Relaxed structures from a DFT study of interstitial O near the interface of amorphous HfO2 on amorphous In3GaZn2O8

They can include metastable forms and reference structures, such as a clean host or a free molecule. Learned potentials proposed many of the starting structures, and made any amorphous part.

A periodic cell (Ga10Hf40In30O161Zn20), relaxed in r2SCAN:
261
Lattice="11 0 0 0 11 0 0 0 26.6804" pbc="T T T"
O 4.344 5.722 0.326
In 1.728 9.246 0.267
O 5.053 0.002 0.527
Ga 0.852 4.071 0.741
O 3.477 8.249 0.731
O 10.518 5.381 0.907
In 9.634 1.824 0.954
Zn 5.056 1.874 1.075
O 0.409 7.776 1.124
O 6.998 5.296 1.434
Zn 6.913 7.393 1.427
O 7.428 9.632 1.473
O 8.863 7.331 1.587
In 9.63 9.378 1.798
O 0.579 2.608 1.912
O 0.718 10.194 1.923
In 1.872 0.944 2.024
O 1.943 5.031 1.999
In 4.858 9.498 1.968
In 3.665 6.489 2.107
Zn 7.224 0.411 2.24
In 8.884 5.26 2.333
O 3.562 2.16 2.412
Ga 0.739 6.448 2.402
O 9.239 0.394 2.482
O 6.409 2.263 2.517
Zn 5.928 4.113 2.473
O 9.133 3.193 2.759
O 5.387 7.601 2.763
O 3.137 10.402 2.967
Zn 3.027 3.787 3.32
O 2.126 7.32 3.3
O 4.596 5.014 3.482
O 5.809 10.702 3.535
O 10.519 5.902 3.664
Zn 4.286 0.872 3.804
In 1.564 9.226 3.751
O 10.285 9.083 3.9
Zn 7.746 2.413 3.967
In 10.983 3.414 3.968
O 0.695 1.295 4.237
O 7.896 5.637 4.229
In 9.964 0.127 4.521
In 5.774 6.592 4.666
In 9.248 7.374 4.676
O 1.858 3.894 4.836
O 7.29 8.104 4.884
O 8.031 0.697 4.965
In 6.656 9.959 5.33
O 3.518 1.374 5.444
O 9.803 3.696 5.638
O 7.062 3.102 5.67
O 3.862 6.91 5.732
Ga 8.087 4.661 5.843
O 1.866 9.194 5.814
In 1.558 1.324 6.195
In 2.611 5.271 6.225
O 4.749 9.719 6.343
O 6.315 5.506 6.352
O 10.724 0.09 6.514
O 9.895 7.989 6.547
Ga 3.392 8.454 6.604
Zn 5.491 3.607 6.848
Ga 4.252 0.434 6.863
In 7.631 1.454 6.989
Zn 0.32 9.213 6.989
O 7.468 10.378 7.211
O 5.557 1.592 7.383
O 8.808 5.371 7.429
O 1.003 5.612 7.447
O 3.808 4.219 7.503
In 10.57 4.048 7.663
O 2.711 0.368 7.839
O 0.873 2.354 7.908
Ga 9.132 7.115 7.932
O 9.107 2.367 8.071
Zn 6.432 6.073 8.159
O 2.946 8.116 8.406
In 10.354 0.624 8.546
O 7.537 7.604 8.743
O 6.348 4.087 8.768
O 0.513 9.777 8.888
Zn 1.393 6.754 8.989
In 7.032 9.692 9.095
O 10.381 7.082 9.288
Zn 5.414 1.356 9.39
Zn 2.11 2.076 9.373
In 4.343 4.482 9.549
In 2.626 9.953 9.469
O 4.956 10.428 9.555
O 7.284 1.262 9.65
In 8.04 3.422 9.731
O 9.062 10.083 9.717
O 10.056 4.317 9.787
O 5.337 6.422 9.777
O 3.995 2.478 9.89
O 2.661 5.683 10.183
Ga 10.484 8.841 10.317
O 10.469 1.264 10.493
O 2.295 0.555 10.727
In 3.75 7.37 10.718
Ga 9.794 5.987 10.798
O 1.263 7.962 10.778
O 8.005 5.315 11.145
In 6.994 7.102 11.118
O 6.583 9.116 11.144
In 8.551 0.648 11.184
O 1.656 3.056 11.161
O 9.158 7.744 11.379
O 3.484 9.211 11.523
Ga 5.096 10.166 11.522
In 10.622 3.101 11.589
O 8.517 2.759 11.733
Zn 0.76 0.407 11.848
In 3.553 1.977 11.941
O 4.028 4.109 12.081
In 2.033 4.888 12.076
O 10.779 9.744 12.13
O 5.394 0.891 12.232
O 10.866 5.3 12.179
O 5.174 6.831 12.453
In 1.282 8.353 12.837
Zn 8.104 4.284 12.887
O 8.015 10.823 12.94
O 10.835 1.564 13.134
Ga 4.972 5.161 13.214
In 9.038 8.876 13.225
O 2.247 6.511 13.443
O 2.59 1.021 13.557
O 6.407 4.152 13.694
O 5.14 9.836 13.656
O 7.617 7.457 13.819
O 1.228 3.935 13.937
Zn 5.805 8.021 13.937
O 10.62 7.583 13.971
Hf 6.345 0.337 14.158
Zn 3.337 10.397 14.343
O 9.266 4.628 14.388
Hf 0.059 5.664 14.395
Zn 9.869 0.752 14.632
Hf 1.213 2.09 14.686
O 2.246 8.777 14.712
O 5.193 1.908 15.004
O 4.357 5.297 14.986
O 7.961 9.812 15.212
O 8.177 0.275 15.376
Zn 8.278 6.67 15.436
Hf 3.12 6.957 15.38
O 0.504 10.942 15.367
O 4.896 7.977 15.646
O 10.426 2.407 15.671
Hf 5.857 3.832 15.658
O 1.519 5.838 15.945
O 2.49 2.443 16.223
O 7.553 2.627 16.218
O 5.872 10.854 16.224
O 7.087 5.294 16.318
O 10.015 5.962 16.271
O 3.116 10.768 16.296
Hf 9.243 3.886 16.394
Hf 1.377 9.741 16.652
Hf 4.377 1.236 16.835
O 7.643 7.802 17.034
Hf 5.865 8.929 17.138
O 4.82 3.35 17.302
O 2.528 7.826 17.305
Hf 7.783 0.891 17.387
O 10.826 8.291 17.361
O 0.084 4.064 17.609
Hf 0.636 6.422 17.697
O 9.485 10.66 17.655
Hf 1.957 3.297 17.924
O 8.596 4.562 18.219
O 9.177 2.012 18.336
Hf 7.095 5.987 18.294
Hf 9.043 8.766 18.28
O 5.984 1.257 18.378
O 5.322 7.381 18.367
O 4.523 9.869 18.497
O 7.242 9.972 18.496
O 1.295 10.654 18.472
O 3.372 1.914 18.672
O 2.178 5.138 18.734
O 0.869 2.091 19.129
Hf 10.475 0.508 19.257
O 5.95 4.848 19.335
Hf 3.615 8.116 19.311
Hf 5.259 3.014 19.442
Hf 10.025 3.63 19.452
O 10.666 5.834 19.51
O 8.347 7.147 19.463
O 1.471 7.675 19.713
O 10.013 9.432 19.968
Hf 5.897 10.656 20.024
Hf 2.512 0.647 20.062
O 6.825 2.483 20.537
Hf 1.522 5.748 20.647
O 3.618 6.564 20.637
O 4.526 0.998 20.72
O 9.835 1.899 20.745
O 8.72 4.484 20.75
O 2.73 9.669 20.698
O 5.101 9.005 20.91
O 0.652 0.139 21.007
O 0.495 3.958 21.038
O 4.274 3.673 21.133
Hf 9.287 6.336 21.13
Hf 0.712 9.037 21.17
O 7.361 10.647 21.347
O 2.311 1.888 21.7
O 0.097 6.958 21.88
Hf 7.493 3.492 22.037
Hf 0.339 2.113 22.088
O 8.033 7.606 22.089
Hf 4.394 5.479 22.193
O 6.404 5.204 22.387
O 2.262 5.623 22.538
Hf 4.159 2.125 22.639
Hf 3.909 9.112 22.57
Hf 8.21 9.524 22.655
O 1.962 8.545 22.806
O 10.221 9.392 22.787
O 4.207 0.006 23.112
O 8.843 5.345 23.096
O 6.189 2.347 23.275
O 8.896 2.595 23.309
O 4.792 7.351 23.275
O 4.037 4.038 23.612
O 0.62 0.65 23.732
O 0.445 3.227 23.815
Hf 7.258 6.584 23.805
Hf 1.354 6.855 23.826
O 7.269 8.643 24.258
O 8.613 10.909 24.26
O 3.22 1.815 24.549
Hf 9.737 4.18 24.546
Hf 7.521 1.698 24.704
Hf 10.51 10.232 24.685
O 6.135 0.172 24.938
O 10.93 5.895 24.897
O 3.732 9.181 24.861
O 5.759 5.778 25
O 2.801 6.286 25.055
O 0.59 8.488 25.238
Hf 4.127 0.099 25.26
Hf 1.186 1.871 25.279
O 8.063 3.499 25.523
O 8.398 6.275 25.502
Hf 3.876 4.296 25.582
Hf 4.483 7.367 25.59
Hf 7.291 9.868 26.073
O 10.842 0.547 26.204
O 10.617 3.107 26.2
O 9.297 9.135 26.217
O 5.312 3.125 26.333
O 2.185 3.494 26.281
Zn 6.769 4.685 26.309
Hf 10.037 7.101 26.35
O 2.385 0.303 26.513
O 6.043 8.276 26.554
O 7.928 0.946 26.665

A periodic cell (Ga10Hf40In30O161Zn20, charge -1, net moment 1 μB), relaxed in r2SCAN:
261
Lattice="11 0 0 0 11 0 0 0 26.6804" pbc="T T T"
O 4.335 5.737 0.324
In 1.715 9.249 0.257
O 5.043 0.021 0.517
Ga 0.838 4.085 0.739
O 3.464 8.26 0.72
O 10.503 5.394 0.908
In 9.621 1.839 0.952
Zn 5.052 1.887 1.083
O 0.392 7.79 1.125
O 6.997 5.303 1.425
Zn 6.896 7.391 1.414
O 7.402 9.657 1.471
O 8.844 7.344 1.579
In 9.6 9.393 1.788
O 0.577 2.617 1.912
O 0.689 10.22 1.894
In 1.872 0.959 1.983
O 1.933 5.058 1.977
In 4.855 9.512 1.952
In 3.647 6.509 2.103
Zn 7.208 0.43 2.256
In 8.876 5.271 2.341
O 3.558 2.167 2.42
Ga 0.722 6.459 2.402
O 9.22 0.411 2.476
O 6.421 2.289 2.498
Zn 5.916 4.131 2.462
O 5.375 7.614 2.749
O 9.134 3.205 2.762
O 3.116 10.413 2.928
Zn 3.019 3.805 3.303
O 2.104 7.348 3.287
O 4.588 5.031 3.466
O 5.774 10.725 3.526
O 10.495 5.936 3.662
In 1.516 9.256 3.697
Zn 4.226 0.857 3.835
O 10.246 9.099 3.88
Zn 7.733 2.45 3.97
In 10.983 3.395 3.988
O 7.875 5.642 4.233
O 0.672 1.29 4.259
In 9.926 0.137 4.517
In 5.754 6.608 4.66
In 9.223 7.39 4.669
O 1.841 3.977 4.785
O 7.991 0.718 4.946
O 7.269 8.127 4.853
In 6.625 9.973 5.318
O 3.474 1.361 5.479
O 9.782 3.699 5.637
O 7.034 3.124 5.674
O 3.818 6.951 5.655
O 1.82 9.328 5.747
Ga 8.069 4.677 5.859
In 1.519 1.171 6.232
In 2.583 5.312 6.212
O 4.723 9.741 6.309
O 6.297 5.545 6.356
O 10.635 0.064 6.517
O 9.88 7.967 6.545
Ga 3.332 8.504 6.514
Ga 4.234 0.437 6.905
Zn 5.47 3.621 6.866
In 7.602 1.461 6.977
Zn 0.303 9.197 6.99
O 7.439 10.385 7.197
O 5.536 1.606 7.399
O 8.796 5.349 7.449
O 3.795 4.278 7.487
O 0.99 5.594 7.464
In 10.577 4.019 7.664
O 2.703 0.31 7.885
O 0.846 2.29 7.912
Ga 9.114 7.095 7.934
O 9.073 2.37 8.062
Zn 6.34 6.087 8.174
O 2.806 8.129 8.239
In 10.293 0.617 8.566
O 7.498 7.61 8.716
O 6.297 4.103 8.767
O 0.468 9.802 8.859
Zn 1.449 6.766 8.993
In 7.001 9.732 9.097
O 10.37 7.08 9.286
Zn 5.398 1.363 9.425
Zn 2.094 1.97 9.372
In 4.28 4.498 9.548
In 2.608 9.813 9.523
O 4.95 10.429 9.568
O 7.273 1.249 9.652
In 8.017 3.433 9.717
O 9.026 10.08 9.727
O 10.082 4.273 9.774
O 5.254 6.456 9.829
O 3.953 2.48 9.871
O 2.632 5.688 10.234
Ga 10.48 8.851 10.278
O 10.423 1.254 10.517
O 2.297 0.483 10.737
O 1.298 8.059 10.695
Ga 9.785 5.947 10.757
O 7.987 5.296 10.999
In 7.017 7.109 10.958
In 8.502 0.651 11.235
O 1.645 2.993 11.216
In 3.783 7.197 11.16
O 6.604 9.123 11.156
O 9.133 7.708 11.367
In 10.587 3.081 11.608
O 3.525 9.175 11.553
Ga 5.116 10.171 11.551
O 8.476 2.785 11.73
Zn 0.745 0.426 11.853
In 3.56 1.958 11.929
O 4.062 4.124 12.069
In 2.025 4.834 12.126
O 10.883 5.294 12.131
O 10.788 9.738 12.068
O 5.428 0.928 12.194
O 5.499 6.772 12.571
In 1.361 8.402 12.778
Zn 8.047 4.328 12.898
O 8.06 10.797 13.008
O 2.684 6.652 13.117
O 10.809 1.543 13.17
In 9.134 8.826 13.162
Ga 5.01 5.108 13.269
O 2.598 1.043 13.569
O 5.137 9.899 13.644
O 6.39 4.048 13.791
O 8.729 5.997 13.767
O 10.774 7.633 13.912
O 1.191 3.994 13.959
Zn 5.856 8.109 13.961
Hf 6.392 0.387 14.209
Hf 10.771 5.645 14.307
Zn 3.35 10.42 14.341
O 9.405 4.02 14.4
O 7.651 8.414 14.486
Zn 9.817 0.675 14.698
Hf 1.183 2.121 14.658
O 2.29 8.773 14.671
O 4.294 5.272 14.988
O 5.216 1.895 15.09
Hf 3.128 6.977 15.328
O 0.467 10.815 15.329
O 8.095 0.475 15.402
Zn 8.12 6.775 15.473
O 1.407 5.985 15.747
O 4.894 7.952 15.666
O 10.529 2.281 15.809
Hf 5.824 3.868 15.764
O 2.48 2.388 16.212
O 9.915 5.844 16.235
O 5.879 10.745 16.196
O 3.102 10.724 16.302
O 7.467 2.792 16.44
O 6.902 5.446 16.378
Hf 9.3 3.755 16.477
Hf 1.363 9.694 16.643
Hf 4.359 1.18 16.842
O 7.636 7.855 17.14
Hf 5.838 8.893 17.181
Hf 7.786 0.88 17.322
O 4.659 3.383 17.349
O 2.515 7.803 17.292
O 10.783 8.229 17.375
O 0.151 4.09 17.613
Hf 0.591 6.341 17.583
O 9.487 10.653 17.666
Hf 2.045 3.284 17.911
O 8.624 4.616 18.242
O 5.948 1.249 18.333
O 9.255 2.061 18.253
Hf 7.1 5.989 18.343
Hf 9.049 8.774 18.347
O 5.291 7.367 18.419
O 4.502 9.875 18.516
O 7.236 10.001 18.523
O 1.287 10.638 18.468
O 3.371 1.852 18.672
O 2.179 5.174 18.685
O 0.909 2.11 19.13
Hf 10.498 0.538 19.219
Hf 3.587 8.125 19.309
Hf 5.25 2.985 19.434
O 5.97 4.807 19.357
Hf 10.058 3.657 19.456
O 10.677 5.85 19.514
O 8.349 7.164 19.525
O 1.482 7.718 19.767
O 10.011 9.467 20.011
Hf 5.909 10.677 20.026
Hf 2.509 0.644 20.078
O 6.836 2.437 20.514
Hf 1.528 5.777 20.61
O 3.623 6.563 20.627
O 4.528 1.021 20.728
O 9.838 1.918 20.714
O 2.737 9.689 20.731
O 8.738 4.478 20.767
O 5.112 9.03 20.927
O 0.649 0.164 21.005
O 0.508 3.972 21.04
O 4.279 3.672 21.128
Hf 9.3 6.335 21.148
Hf 0.712 9.06 21.19
O 7.351 10.665 21.377
O 2.309 1.9 21.71
O 0.099 6.97 21.896
Hf 7.479 3.48 22.004
Hf 0.333 2.126 22.072
O 8.038 7.61 22.107
Hf 4.391 5.484 22.182
O 6.405 5.203 22.38
O 2.261 5.634 22.518
Hf 4.152 2.136 22.638
Hf 3.915 9.125 22.571
Hf 8.207 9.527 22.66
O 1.966 8.556 22.826
O 10.22 9.398 22.806
O 4.197 0.022 23.116
O 8.843 5.362 23.105
O 6.183 2.355 23.267
O 8.886 2.604 23.289
O 4.795 7.353 23.274
O 4.032 4.049 23.609
O 0.612 0.661 23.728
O 0.433 3.237 23.809
Hf 7.248 6.59 23.801
Hf 1.347 6.856 23.807
O 7.256 8.655 24.261
O 8.608 10.918 24.259
Hf 9.728 4.191 24.537
O 3.212 1.833 24.552
Hf 7.519 1.706 24.689
Hf 10.504 10.244 24.689
O 6.128 0.187 24.93
O 10.924 5.902 24.901
O 3.739 9.194 24.861
O 5.751 5.781 25.001
O 2.797 6.291 25.045
O 0.577 8.496 25.239
Hf 4.12 0.114 25.256
Hf 1.174 1.888 25.269
O 8.055 3.506 25.511
O 8.386 6.29 25.503
Hf 3.865 4.309 25.578
Hf 4.476 7.374 25.582
Hf 7.278 9.885 26.069
O 10.833 0.571 26.2
O 10.607 3.125 26.199
O 9.284 9.15 26.218
O 5.298 3.141 26.34
O 2.175 3.505 26.28
Zn 6.761 4.686 26.304
Hf 10.026 7.109 26.348
O 2.374 0.31 26.503
O 6.03 8.29 26.553
O 7.922 0.96 26.651

A periodic cell (Ga10Hf40In30O161Zn20, charge -1, net moment 1 μB), relaxed in r2SCAN:
261
Lattice="11 0 0 0 11 0 0 0 26.6804" pbc="T T T"
O 4.328 5.708 0.323
In 1.719 9.247 0.277
O 5.055 10.982 0.505
Ga 0.833 4.072 0.737
O 3.467 8.238 0.721
In 9.614 1.825 0.948
O 10.496 5.375 0.893
Zn 5.046 1.858 1.061
O 0.404 7.762 1.119
O 6.975 5.287 1.429
Zn 6.901 7.387 1.422
O 7.417 9.629 1.468
O 8.851 7.324 1.575
In 9.62 9.371 1.801
O 0.55 2.608 1.894
O 0.706 10.184 1.917
O 1.925 5.022 2.005
In 4.841 9.491 1.965
In 1.836 0.946 2.065
In 3.653 6.474 2.106
Zn 7.224 0.392 2.271
In 8.865 5.255 2.321
O 3.543 2.16 2.386
Ga 0.73 6.445 2.407
O 9.235 0.388 2.47
O 6.378 2.241 2.514
Zn 5.913 4.099 2.477
O 9.106 3.188 2.739
O 5.377 7.59 2.751
O 3.129 10.4 2.963
Zn 3.009 3.77 3.334
O 2.12 7.313 3.301
O 4.574 5.001 3.482
O 5.798 10.68 3.529
O 10.511 5.872 3.66
Zn 4.298 0.884 3.774
In 1.56 9.222 3.762
Zn 7.735 2.409 3.95
O 10.279 9.066 3.895
In 10.955 3.428 3.956
O 0.698 1.297 4.209
O 7.879 5.62 4.216
In 9.97 0.118 4.516
In 5.763 6.575 4.654
In 9.243 7.362 4.679
O 8.022 0.68 4.933
O 1.839 3.846 4.865
O 7.278 8.076 4.893
In 6.652 9.935 5.322
O 3.535 1.415 5.409
O 9.776 3.691 5.64
O 7.037 3.086 5.652
O 3.867 6.898 5.739
Ga 8.061 4.651 5.835
O 1.868 9.163 5.826
In 1.56 1.418 6.17
In 2.606 5.263 6.217
O 6.291 5.476 6.339
O 4.744 9.727 6.341
O 10.735 0.122 6.511
O 9.873 8.005 6.552
Ga 3.404 8.448 6.597
Ga 4.247 0.454 6.817
Zn 5.464 3.58 6.834
In 7.625 1.435 6.939
Zn 0.306 9.233 6.965
O 7.481 10.364 7.198
O 5.56 1.573 7.4
O 8.773 5.378 7.43
O 0.973 5.621 7.409
O 3.782 4.19 7.499
In 10.547 4.053 7.65
O 2.707 0.425 7.795
O 0.852 2.373 7.926
Ga 9.081 7.135 7.92
O 9.075 2.349 8.06
Zn 6.417 6.05 8.135
O 2.974 8.135 8.419
In 10.347 0.623 8.55
O 7.482 7.627 8.728
O 6.327 4.056 8.753
O 0.533 9.781 8.869
Zn 1.321 6.69 8.977
In 7.024 9.765 9.103
O 10.326 7.079 9.284
Zn 5.396 1.334 9.402
Zn 2.085 2.113 9.396
In 2.639 10.033 9.403
In 4.339 4.46 9.544
O 4.878 10.412 9.603
O 7.267 1.14 9.662
In 8.04 3.383 9.676
O 5.294 6.419 9.744
O 9.084 10.049 9.73
O 10.062 4.289 9.78
O 3.983 2.464 9.903
O 2.643 5.637 10.135
Ga 10.517 8.823 10.271
O 10.434 1.266 10.505
In 3.657 7.432 10.487
O 2.289 0.552 10.737
O 1.279 7.884 10.713
Ga 9.763 5.95 10.782
O 7.942 5.307 10.983
In 6.96 7.135 10.986
O 6.588 9.163 11.138
In 8.537 0.601 11.229
O 1.646 3.035 11.194
O 9.11 7.681 11.391
In 10.597 3.096 11.623
O 3.464 9.139 11.598
Ga 5.072 10.153 11.586
O 8.473 2.745 11.695
Zn 0.748 0.425 11.849
In 3.56 1.981 11.956
O 10.854 9.703 12.04
O 4.054 4.131 12.073
In 2.05 4.89 12.056
O 10.883 5.279 12.141
O 5.415 0.921 12.226
O 5.401 6.813 12.519
Zn 7.845 4.274 12.68
In 1.431 8.372 12.765
O 8.09 10.776 13.031
In 9.179 8.849 13.146
O 10.793 1.538 13.153
Ga 4.963 5.182 13.245
O 2.293 6.504 13.422
O 2.591 1.022 13.568
O 5.152 9.888 13.655
O 6.357 4.106 13.774
O 1.233 3.935 13.926
O 8.871 5.56 13.916
O 10.767 7.64 13.93
Zn 5.82 8.072 13.954
Hf 6.367 0.411 14.208
Hf 0.038 5.686 14.335
O 7.685 8.096 14.285
O 9.398 4.216 14.361
Zn 3.36 10.409 14.364
Zn 9.774 0.723 14.684
Hf 1.176 2.088 14.672
O 2.275 8.791 14.71
O 4.321 5.318 15
O 5.217 1.932 15.082
O 8.071 0.448 15.412
Hf 3.104 6.974 15.383
O 0.455 10.913 15.363
Zn 8.248 6.766 15.526
O 10.443 2.402 15.704
O 4.878 7.976 15.672
Hf 5.827 3.904 15.754
O 1.48 5.87 15.918
O 2.456 2.408 16.224
O 9.982 5.888 16.213
O 5.839 10.759 16.174
O 3.087 10.758 16.314
O 7.485 2.813 16.404
O 6.975 5.437 16.377
Hf 9.284 3.843 16.514
Hf 1.347 9.734 16.644
Hf 4.347 1.22 16.839
O 7.626 7.905 17.107
Hf 5.809 8.923 17.185
Hf 7.787 0.922 17.326
O 4.668 3.411 17.334
O 2.491 7.83 17.321
O 10.772 8.267 17.378
O 0.13 4.101 17.647
Hf 0.615 6.405 17.683
O 9.479 10.685 17.671
Hf 2.023 3.317 17.922
O 5.94 1.275 18.315
O 9.252 2.091 18.253
O 8.625 4.656 18.266
Hf 7.081 6.027 18.345
Hf 9.028 8.808 18.349
O 5.286 7.38 18.42
O 4.489 9.89 18.523
O 7.223 10.03 18.517
O 1.281 10.656 18.471
O 3.367 1.886 18.673
O 2.183 5.18 18.739
O 0.906 2.119 19.135
Hf 10.492 0.553 19.232
O 5.967 4.828 19.345
Hf 3.576 8.138 19.334
Hf 5.244 3.005 19.435
Hf 10.055 3.666 19.482
O 10.669 5.854 19.538
O 8.344 7.185 19.515
O 1.457 7.706 19.747
O 10.003 9.484 20.009
Hf 5.901 10.689 20.033
Hf 2.506 0.656 20.074
O 6.83 2.449 20.503
O 4.521 1.03 20.722
O 9.833 1.92 20.722
Hf 1.521 5.773 20.654
O 3.611 6.591 20.659
O 2.722 9.687 20.721
O 8.726 4.487 20.775
O 5.103 9.039 20.921
O 0.648 0.165 21.007
O 4.276 3.683 21.127
O 0.501 3.972 21.055
Hf 9.285 6.343 21.165
Hf 0.701 9.064 21.195
O 7.343 10.668 21.378
O 2.304 1.904 21.708
O 0.092 6.971 21.904
Hf 7.473 3.477 22.011
Hf 0.329 2.117 22.092
O 8.022 7.615 22.104
Hf 4.392 5.488 22.201
O 6.403 5.2 22.381
O 2.259 5.632 22.543
Hf 4.146 2.135 22.642
Hf 3.911 9.116 22.58
Hf 8.203 9.532 22.665
O 1.962 8.553 22.818
O 10.217 9.396 22.799
O 4.183 0.017 23.108
O 8.84 5.368 23.107
O 6.178 2.347 23.256
O 8.885 2.602 23.285
O 4.807 7.35 23.274
O 4.03 4.044 23.607
O 0.608 0.655 23.733
O 0.439 3.23 23.812
Hf 7.243 6.59 23.812
Hf 1.344 6.863 23.833
O 7.26 8.655 24.261
O 8.611 10.92 24.255
Hf 9.73 4.18 24.538
O 3.215 1.831 24.552
Hf 7.51 1.697 24.693
Hf 10.501 10.234 24.699
O 3.747 9.178 24.85
O 6.124 0.177 24.918
O 10.918 5.895 24.897
O 5.745 5.767 24.999
O 2.795 6.287 25.05
O 0.581 8.489 25.24
Hf 4.114 0.101 25.255
Hf 1.178 1.868 25.287
O 8.049 3.502 25.502
O 8.379 6.284 25.505
Hf 3.866 4.285 25.581
Hf 4.475 7.361 25.595
Hf 7.271 9.877 26.077
O 10.832 0.548 26.206
O 10.6 3.103 26.184
O 9.282 9.137 26.21
O 5.305 3.108 26.314
O 2.167 3.504 26.273
Zn 6.756 4.675 26.308
Hf 10.022 7.101 26.349
O 2.374 0.297 26.491
O 6.039 8.265 26.545
O 7.913 0.95 26.645
